Relaxed crystal structures

MnGa2Si3 (Cmcm), relaxed in r2SCAN:
{"group": "Cmcm", "cell": {"a": 5.155, "b": 8.256, "c": 8.111}, "sites": [["Mn", "4a", 0, 0, 0], ["Ga", "8f", 0, 0.3305, 0.0694], ["Si", "4c", 0, 0.8271, 0.25], ["Si", "8g", 0.2466, 0.5773, 0.25]]}

MnGa2Si3 (Pbcn), relaxed in r2SCAN:
{"group": "Pbcn", "cell": {"a": 6.124, "b": 6.153, "c": 9.058}, "sites": [["Mn", "4c", 0, -0.0025, 0.25], ["Si", "4a", 0, 0, 0], ["Si", "8d", 0.1573, 0.3383, 0.1584], ["Ga", "8d", 0.8613, 0.6375, 0.1301]]}

MnGa2Si3 (P2), relaxed in r2SCAN:
{"group": "P2", "cell": {"a": 5.475, "b": 40.076, "c": 5.524, "beta": 90.84}, "sites": [["Mn", "1a", 0, 0, 0], ["Mn", "1c", 0.5, 0.0221, 0], ["Mn", "1d", 0.5, 0.0506, 0.5], ["Mn", "1b", 0, 0.0789, 0.5], ["Mn", "1a", 0, 0.1068, 0], ["Mn", "1c", 0.5, 0.1347, 0], ["Mn", "1d", 0.5, 0.162, 0.5], ["Mn", "1b", 0, 0.1874, 0.5], ["Mn", "1a", 0, 0.2125, 0], ["Mn", "1c", 0.5, 0.2381, 0], ["Mn", "1d", 0.5, 0.2643, 0.5], ["Mn", "1b", 0, 0.2938, 0.5], ["Mn", "1a", 0, 0.32, 0], ["Si", "2e", 0.3379, 0.97, 0.1493], ["Si", "2e", 0.2845, -0.0028, 0.673], ["Si", "2e", 0.1648, 0.0288, 0.3118], ["Si", "2e", 0.208, 0.059, 0.8492], ["Si", "2e", 0.3432, 0.0933, 0.2544], ["Si", "2e", 0.7883, 0.1255, 0.3441], ["Si", "2e", 0.1572, 0.1564, 0.1866], ["Si", "2e", 0.6722, 0.1853, 0.1623], ["Si", "2e", 0.3296, 0.2141, 0.3367], ["Si", "2e", 0.1544, 0.243, 0.6829], ["Si", "2e", 0.2122, 0.2741, 0.1623], ["Si", "2e", 0.3352, 0.3032, 0.7577], ["Si", "2e", 0.1601, 0.3481, 0.3531], ["Si", "1c", 0.5, 0.3464, 0], ["Si", "1a", 0, 0.3811, 0], ["Si", "1d", 0.5, 0.3799, 0.5], ["Si", "2e", 0.2625, 0.414, 0.7601], ["Si", "1c", 0.5, 0.4499, 0], ["Si", "1b", 0, 0.4465, 0.5], ["Si", "2e", 0.2462, 0.4816, 0.2531], ["Si", "1a", 0, 0.5157, 0], ["Si", "1d", 0.5, 0.5157, 0.5], ["Si", "2e", 0.2492, 0.5488, 0.7494], ["Ga", "1c", 0.5, 0.5839, 0], ["Ga", "1b", 0, 0.5851, 0.5], ["Ga", "2e", 0.2492, 0.6288, 0.2473], ["Ga", "2e", 0.2569, 0.6345, 0.7497], ["Ga", "1a", 0, 0.6816, 0], ["Ga", "1d", 0.5, 0.6836, 0.5], ["Ga", "1c", 0.5, 0.702, 0], ["Ga", "1b", 0, 0.6882, 0.5], ["Ga", "2e", 0.2339, 0.7408, 0.3199], ["Ga", "2e", 0.2091, 0.7622, 0.8485], ["Ga", "1a", 0, 0.8287, 0], ["Ga", "1d", 0.5, 0.7927, 0.5], ["Ga", "1c", 0.5, 0.8109, 0], ["Ga", "1b", 0, 0.8061, 0.5], ["Ga", "2e", 0.3525, 0.8578, 0.3011], ["Ga", "2e", 0.1512, 0.8796, 0.7156], ["Ga", "1a", 0, 0.9311, 0], ["Ga", "1b", 0, 0.9368, 0.5], ["Ga", "1d", 0.5, 0.9389, 0.5], ["Ga", "1c", 0.5, 0.9106, 0]]}

MnGa2Si3 (Cmmm), relaxed in r2SCAN:
{"group": "Cmmm", "cell": {"a": 3.849, "b": 171.333, "c": 3.852}, "sites": [["Mn", "4i", 0, 0.5178, 0], ["Mn", "4j", 0, 0.0178, 0.5], ["Mn", "4i", 0, 0.5533, 0], ["Mn", "4j", 0, 0.0533, 0.5], ["Mn", "4i", 0, 0.5887, 0], ["Mn", "4j", 0, 0.0893, 0.5], ["Ga", "4i", 0, 0.0074, 0], ["Ga", "4j", 0, 0.5074, 0.5], ["Ga", "4i", 0, 0.0281, 0], ["Ga", "4j", 0, 0.5281, 0.5], ["Ga", "4i", 0, 0.0429, 0], ["Ga", "4j", 0, 0.5429, 0.5], ["Ga", "4i", 0, 0.0636, 0], ["Ga", "4j", 0, 0.5637, 0.5], ["Ga", "4i", 0, 0.0784, 0], ["Ga", "4j", 0, 0.5783, 0.5], ["Ga", "4i", 0, 0.101, 0], ["Ga", "4j", 0, 0.599, 0.5], ["Si", "4i", 0, 0.6107, 0], ["Si", "4j", 0, 0.6189, 0.5], ["Si", "4j", 0, 0.1269, 0.5], ["Si", "4i", 0, 0.1348, 0], ["Si", "4i", 0, 0.6428, 0], ["Si", "4j", 0, 0.6507, 0.5], ["Si", "4j", 0, 0.1587, 0.5], ["Si", "4i", 0, 0.1666, 0], ["Si", "4i", 0, 0.6745, 0], ["Si", "4j", 0, 0.6825, 0.5], ["Si", "4j", 0, 0.1904, 0.5], ["Si", "4i", 0, 0.1984, 0], ["Si", "4i", 0, 0.7063, 0], ["Si", "4j", 0, 0.7143, 0.5], ["Si", "4j", 0, 0.2222, 0.5], ["Si", "4i", 0, 0.2301, 0], ["Si", "4i", 0, 0.7381, 0], ["Si", "4j", 0, 0.746, 0.5]]}

MnGa2Si3 (C2/m), relaxed in r2SCAN:
{"group": "C2/m", "cell": {"a": 3.839, "b": 171.977, "c": 3.841, "beta": 89.59}, "sites": [["Mn", "8j", 0.2499, 0.0177, 0.7499], ["Mn", "8j", 0.2501, 0.0531, 0.7501], ["Mn", "8j", 0.2501, 0.0885, 0.7496], ["Ga", "8j", 0.25, 0.0074, 0.2501], ["Ga", "8j", 0.25, 0.028, 0.2498], ["Ga", "8j", 0.2499, 0.0428, 0.2496], ["Ga", "8j", 0.2499, 0.0635, 0.2508], ["Ga", "8j", 0.2499, 0.0782, 0.2519], ["Ga", "8j", 0.2437, 0.0989, 0.2445], ["Si", "4g", 0, 0.6112, 0], ["Si", "4h", 0, 0.6191, 0.5], ["Si", "4h", 0, 0.1271, 0.5], ["Si", "4g", 0, 0.135, 0], ["Si", "4g", 0, 0.643, 0], ["Si", "4h", 0, 0.6509, 0.5], ["Si", "4h", 0, 0.1588, 0.5], ["Si", "4g", 0, 0.1668, 0], ["Si", "4g", 0, 0.6747, 0], ["Si", "4h", 0, 0.6826, 0.5], ["Si", "4h", 0, 0.1905, 0.5], ["Si", "4g", 0, 0.1985, 0], ["Si", "4g", 0, 0.7064, 0], ["Si", "4h", 0, 0.7143, 0.5], ["Si", "4h", 0, 0.2223, 0.5], ["Si", "4g", 0, 0.2302, 0], ["Si", "4g", 0, 0.7381, 0], ["Si", "4h", 0, 0.746, 0.5]]}

MnGa2Si3 (Cmmm), relaxed in r2SCAN:
{"group": "Cmmm", "cell": {"a": 3.878, "b": 171.556, "c": 3.866}, "sites": [["Mn", "4i", 0, 0.0105, 0], ["Mn", "4j", 0, 0.5105, 0.5], ["Mn", "4i", 0, 0.046, 0], ["Mn", "4j", 0, 0.546, 0.5], ["Mn", "4i", 0, 0.0814, 0], ["Mn", "4j", 0, 0.5817, 0.5], ["Ga", "2b", 0.5, 0, 0], ["Ga", "2d", 0, 0, 0.5], ["Ga", "4i", 0, 0.5211, 0], ["Ga", "4j", 0, 0.0211, 0.5], ["Ga", "4i", 0, 0.5357, 0], ["Ga", "4j", 0, 0.0357, 0.5], ["Ga", "4i", 0, 0.5563, 0], ["Ga", "4j", 0, 0.0563, 0.5], ["Ga", "4i", 0, 0.5709, 0], ["Ga", "4j", 0, 0.071, 0.5], ["Ga", "4i", 0, 0.5918, 0], ["Ga", "4j", 0, 0.0928, 0.5], ["Ga", "4i", 0, 0.1035, 0], ["Si", "4i", 0, 0.6118, 0], ["Si", "4j", 0, 0.6196, 0.5], ["Si", "4j", 0, 0.1276, 0.5], ["Si", "4i", 0, 0.1355, 0], ["Si", "4i", 0, 0.6434, 0], ["Si", "4j", 0, 0.6513, 0.5], ["Si", "4j", 0, 0.1592, 0.5], ["Si", "4i", 0, 0.1671, 0], ["Si", "4i", 0, 0.6749, 0], ["Si", "4j", 0, 0.6829, 0.5], ["Si", "4j", 0, 0.1907, 0.5], ["Si", "4i", 0, 0.1987, 0], ["Si", "4i", 0, 0.7065, 0], ["Si", "4j", 0, 0.7145, 0.5], ["Si", "4j", 0, 0.2223, 0.5], ["Si", "4i", 0, 0.2303, 0], ["Si", "4i", 0, 0.7381, 0], ["Si", "4j", 0, 0.7461, 0.5]]}

MnGa2Si3 (P-4m2), relaxed in r2SCAN:
{"group": "P-4m2", "cell": {"a": 3.842, "c": 92.981}, "sites": [["Mn", "1a", 0, 0, 0], ["Mn", "2e", 0, 0, 0.065], ["Mn", "2f", 0.5, 0.5, 0.0651], ["Mn", "2e", 0, 0, 0.1305], ["Mn", "2f", 0.5, 0.5, 0.1306], ["Mn", "2e", 0, 0, 0.1973], ["Mn", "2f", 0.5, 0.5, 0.1956], ["Ga", "2g", 0, 0.5, 0.0186], ["Ga", "2g", 0, 0.5, 0.9815], ["Ga", "2g", 0, 0.5, 0.046], ["Ga", "2g", 0, 0.5, 0.954], ["Ga", "2g", 0, 0.5, 0.0842], ["Ga", "2g", 0, 0.5, 0.9157], ["Ga", "2g", 0, 0.5, 0.1115], ["Ga", "2g", 0, 0.5, 0.8886], ["Ga", "2g", 0, 0.5, 0.1496], ["Ga", "2g", 0, 0.5, 0.8505], ["Ga", "2g", 0, 0.5, 0.1766], ["Ga", "2g", 0, 0.5, 0.8232], ["Ga", "2g", 0, 0.5, 0.782], ["Si", "2g", 0, 0.5, 0.2129], ["Si", "2f", 0.5, 0.5, 0.2355], ["Si", "2g", 0, 0.5, 0.2507], ["Si", "2e", 0, 0, 0.2655], ["Si", "2g", 0, 0.5, 0.7199], ["Si", "2f", 0.5, 0.5, 0.2948], ["Si", "2g", 0, 0.5, 0.3094], ["Si", "2e", 0, 0, 0.3241], ["Si", "2g", 0, 0.5, 0.6613], ["Si", "2f", 0.5, 0.5, 0.3534], ["Si", "2g", 0, 0.5, 0.368], ["Si", "2e", 0, 0, 0.3827], ["Si", "2g", 0, 0.5, 0.6026], ["Si", "2f", 0.5, 0.5, 0.412], ["Si", "2g", 0, 0.5, 0.4267], ["Si", "2e", 0, 0, 0.4414], ["Si", "2g", 0, 0.5, 0.544], ["Si", "2f", 0.5, 0.5, 0.4707], ["Si", "2g", 0, 0.5, 0.4853], ["Si", "1d", 0, 0, 0.5]]}

MnGa2Si3 (C2/m), relaxed in r2SCAN:
{"group": "C2/m", "cell": {"a": 3.876, "b": 168.795, "c": 3.841, "beta": 89.41}, "sites": [["Mn", "8j", 0.25, 0.018, 0.75], ["Mn", "8j", 0.2501, 0.054, 0.7498], ["Mn", "8j", 0.2481, 0.09, 0.7508], ["Ga", "8j", 0.25, 0.0075, 0.2501], ["Ga", "8j", 0.25, 0.0285, 0.25], ["Ga", "8j", 0.25, 0.0435, 0.2499], ["Ga", "8j", 0.2498, 0.0645, 0.2501], ["Ga", "8j", 0.2501, 0.0795, 0.2505], ["Ga", "8j", 0.2585, 0.1002, 0.25], ["Si", "8j", 0.1734, 0.1147, 0.2496], ["Si", "4g", 0, 0.6249, 0], ["Si", "4h", 0, 0.6332, 0.5], ["Si", "4h", 0, 0.1413, 0.5], ["Si", "4g", 0, 0.1494, 0], ["Si", "4g", 0, 0.6574, 0], ["Si", "4h", 0, 0.6655, 0.5], ["Si", "4h", 0, 0.1735, 0.5], ["Si", "4g", 0, 0.1816, 0], ["Si", "4g", 0, 0.6896, 0], ["Si", "4h", 0, 0.6977, 0.5], ["Si", "4h", 0, 0.2057, 0.5], ["Si", "4g", 0, 0.2138, 0], ["Si", "4g", 0, 0.7218, 0], ["Si", "4h", 0, 0.7299, 0.5], ["Si", "4h", 0, 0.2379, 0.5], ["Si", "4g", 0, 0.246, 0]]}

MnGa2Si3 (P21/c), relaxed in r2SCAN:
{"group": "P2_1/c", "cell": {"a": 9.419, "b": 6.045, "c": 6.043, "beta": 90.52}, "sites": [["Mn", "4e", 0.2539, 0.0087, -0.0026], ["Ga", "2a", 0, 0, 0], ["Ga", "2b", 0.5, 0, 0], ["Ga", "4e", 0.1343, 0.853, 0.644], ["Si", "4e", 0.1577, 0.1575, 0.3378], ["Si", "4e", 0.3449, 0.8513, 0.3507], ["Si", "4e", 0.352, 0.141, 0.6404]]}

MnGa2Si3 (Cmmm), relaxed in r2SCAN:
{"group": "Cmmm", "cell": {"a": 3.839, "b": 174.775, "c": 3.849}, "sites": [["Mn", "2a", 0, 0, 0], ["Mn", "2c", 0.5, 0, 0.5], ["Mn", "4i", 0, 0.0348, 0], ["Mn", "4j", 0, 0.5349, 0.5], ["Mn", "4i", 0, 0.0698, 0], ["Mn", "4j", 0, 0.5696, 0.5], ["Mn", "4i", 0, 0.1048, 0], ["Ga", "4i", 0, 0.5102, 0], ["Ga", "4j", 0, 0.0102, 0.5], ["Ga", "4i", 0, 0.5247, 0], ["Ga", "4j", 0, 0.0247, 0.5], ["Ga", "4i", 0, 0.545, 0], ["Ga", "4j", 0, 0.045, 0.5], ["Ga", "4i", 0, 0.5595, 0], ["Ga", "4j", 0, 0.0595, 0.5], ["Ga", "4i", 0, 0.5799, 0], ["Ga", "4j", 0, 0.0799, 0.5], ["Ga", "4i", 0, 0.5947, 0], ["Ga", "4j", 0, 0.0943, 0.5], ["Si", "4i", 0, 0.6136, 0], ["Si", "4j", 0, 0.6213, 0.5], ["Si", "4j", 0, 0.1292, 0.5], ["Si", "4i", 0, 0.1369, 0], ["Si", "4i", 0, 0.6448, 0], ["Si", "4j", 0, 0.6525, 0.5], ["Si", "4j", 0, 0.1603, 0.5], ["Si", "4i", 0, 0.1681, 0], ["Si", "4i", 0, 0.6759, 0], ["Si", "4j", 0, 0.6837, 0.5], ["Si", "4j", 0, 0.1915, 0.5], ["Si", "4i", 0, 0.1993, 0], ["Si", "4i", 0, 0.7071, 0], ["Si", "4j", 0, 0.7149, 0.5], ["Si", "4j", 0, 0.2227, 0.5], ["Si", "4i", 0, 0.2305, 0], ["Si", "4i", 0, 0.7383, 0], ["Si", "4j", 0, 0.7461, 0.5]]}

MnGa2Si3 (Pmm2), relaxed in r2SCAN:
{"group": "Pmm2", "cell": {"a": 3.858, "b": 3.853, "c": 92.906}, "sites": [["Mn", "1a", 0, 0, 0.0195], ["Mn", "1d", 0.5, 0.5, 0.0188], ["Mn", "1a", 0, 0, 0.085], ["Mn", "1d", 0.5, 0.5, 0.085], ["Mn", "1a", 0, 0, 0.1505], ["Mn", "1d", 0.5, 0.5, 0.1505], ["Mn", "1a", 0, 0, 0.216], ["Mn", "1d", 0.5, 0.5, 0.216], ["Mn", "1a", 0, 0, 0.2816], ["Mn", "1d", 0.5, 0.5, 0.2814], ["Mn", "1a", 0, 0, 0.3468], ["Mn", "1d", 0.5, 0.5, 0.3476], ["Mn", "1d", 0.5, 0.5, 0.3871], ["Ga", "1b", 0, 0.5, 0.0001], ["Ga", "1c", 0.5, 0, 0.9983], ["Ga", "1b", 0, 0.5, 0.0389], ["Ga", "1c", 0.5, 0, 0.0387], ["Ga", "1b", 0, 0.5, 0.0659], ["Ga", "1c", 0.5, 0, 0.066], ["Ga", "1b", 0, 0.5, 0.1041], ["Ga", "1c", 0.5, 0, 0.1041], ["Ga", "1b", 0, 0.5, 0.1313], ["Ga", "1c", 0.5, 0, 0.1314], ["Ga", "1b", 0, 0.5, 0.1696], ["Ga", "1c", 0.5, 0, 0.1696], ["Ga", "1b", 0, 0.5, 0.1969], ["Ga", "1c", 0.5, 0, 0.1969], ["Ga", "1b", 0, 0.5, 0.2351], ["Ga", "1c", 0.5, 0, 0.2351], ["Ga", "1b", 0, 0.5, 0.2623], ["Ga", "1c", 0.5, 0, 0.2623], ["Ga", "1b", 0, 0.5, 0.3005], ["Ga", "1c", 0.5, 0, 0.3005], ["Ga", "1b", 0, 0.5, 0.3277], ["Ga", "1c", 0.5, 0, 0.3276], ["Ga", "1b", 0, 0.5, 0.3673], ["Ga", "1c", 0.5, 0, 0.3663], ["Ga", "1a", 0, 0, 0.3909], ["Ga", "1a", 0, 0, 0.9787], ["Si", "1c", 0.5, 0, 0.4071], ["Si", "1d", 0.5, 0.5, 0.4219], ["Si", "1b", 0, 0.5, 0.4365], ["Si", "1a", 0, 0, 0.4511], ["Si", "1c", 0.5, 0, 0.4657], ["Si", "1d", 0.5, 0.5, 0.4804], ["Si", "1b", 0, 0.5, 0.495], ["Si", "1a", 0, 0, 0.5096], ["Si", "1c", 0.5, 0, 0.5242], ["Si", "1d", 0.5, 0.5, 0.5389], ["Si", "1b", 0, 0.5, 0.5535], ["Si", "1a", 0, 0, 0.5681], ["Si", "1c", 0.5, 0, 0.5827], ["Si", "1d", 0.5, 0.5, 0.5974], ["Si", "1b", 0, 0.5, 0.612], ["Si", "1a", 0, 0, 0.6266], ["Si", "1c", 0.5, 0, 0.6413], ["Si", "1d", 0.5, 0.5, 0.6559], ["Si", "1b", 0, 0.5, 0.6705], ["Si", "1a", 0, 0, 0.6852], ["Si", "1c", 0.5, 0, 0.6998], ["Si", "1d", 0.5, 0.5, 0.7144], ["Si", "1b", 0, 0.5, 0.729], ["Si", "1a", 0, 0, 0.7437], ["Si", "1c", 0.5, 0, 0.7583], ["Si", "1d", 0.5, 0.5, 0.7729], ["Si", "1b", 0, 0.5, 0.7876], ["Si", "1a", 0, 0, 0.8022], ["Si", "1c", 0.5, 0, 0.8168], ["Si", "1d", 0.5, 0.5, 0.8315], ["Si", "1b", 0, 0.5, 0.8461], ["Si", "1a", 0, 0, 0.8607], ["Si", "1c", 0.5, 0, 0.8754], ["Si", "1d", 0.5, 0.5, 0.89], ["Si", "1b", 0, 0.5, 0.9046], ["Si", "1a", 0, 0, 0.9193], ["Si", "1c", 0.5, 0, 0.9339], ["Si", "1d", 0.5, 0.5, 0.9486], ["Si", "1b", 0, 0.5, 0.9631]]}

MnGa2Si3 (Cm), relaxed in r2SCAN:
{"group": "Cm", "cell": {"a": 95.745, "b": 2.635, "c": 5.872, "beta": 92.8}, "sites": [["Mn", "2a", 0, 0, 0], ["Mn", "2a", 0.0263, 0, 0.2432], ["Mn", "2a", 0.052, 0, 0.5046], ["Mn", "2a", 0.0784, 0, 0.7483], ["Mn", "2a", 0.1274, 0, 0.198], ["Mn", "2a", 0.1764, 0, 0.6446], ["Mn", "2a", 0.9019, 0, 0.0992], ["Mn", "2a", 0.9507, 0, 0.5461], ["Ga", "2a", 0.2211, 0, 0.7815], ["Ga", "2a", 0.233, 0, 0.3506], ["Ga", "2a", 0.2469, 0, 0.9492], ["Ga", "2a", 0.2928, 0, 0.1486], ["Ga", "2a", 0.3076, 0, 0.5473], ["Ga", "2a", 0.3218, 0, 0.1558], ["Ga", "2a", 0.3694, 0, 0.6044], ["Ga", "2a", 0.3793, 0, 0.1901], ["Ga", "2a", 0.699, 0, 0.5509], ["Ga", "2a", 0.7087, 0, 0.1377], ["Ga", "2a", 0.7603, 0, 0.6241], ["Ga", "2a", 0.7677, 0, 0.2112], ["Ga", "2a", 0.7865, 0, 0.7464], ["Ga", "2a", 0.8302, 0, 0.7657], ["Ga", "2a", 0.8455, 0, 0.392], ["Ga", "2a", 0.8567, 0, 0.9638], ["Si", "2a", 0.3943, 0, 0.7664], ["Si", "2a", 0.4081, 0, 0.437], ["Si", "2a", 0.4222, 0, 0.0099], ["Si", "2a", 0.4306, 0, 0.6333], ["Si", "2a", 0.4443, 0, 0.2128], ["Si", "2a", 0.4578, 0, 0.8783], ["Si", "2a", 0.4711, 0, 0.4625], ["Si", "2a", 0.4797, 0, 0.0857], ["Si", "2a", 0.4932, 0, 0.6681], ["Si", "2a", 0.5063, 0, 0.3339], ["Si", "2a", 0.52, 0, 0.9146], ["Si", "2a", 0.5319, 0, 0.5752], ["Si", "2a", 0.5463, 0, 0.1722], ["Si", "2a", 0.5583, 0, 0.8327], ["Si", "2a", 0.572, 0, 0.4148], ["Si", "2a", 0.5849, 0, 0.0796], ["Si", "2a", 0.5985, 0, 0.6597], ["Si", "2a", 0.6071, 0, 0.2839], ["Si", "2a", 0.6205, 0, 0.8654], ["Si", "2a", 0.634, 0, 0.531], ["Si", "2a", 0.6476, 0, 0.1114], ["Si", "2a", 0.656, 0, 0.7347], ["Si", "2a", 0.67, 0, 0.3068], ["Si", "2a", 0.6839, 0, 0.9794]]}
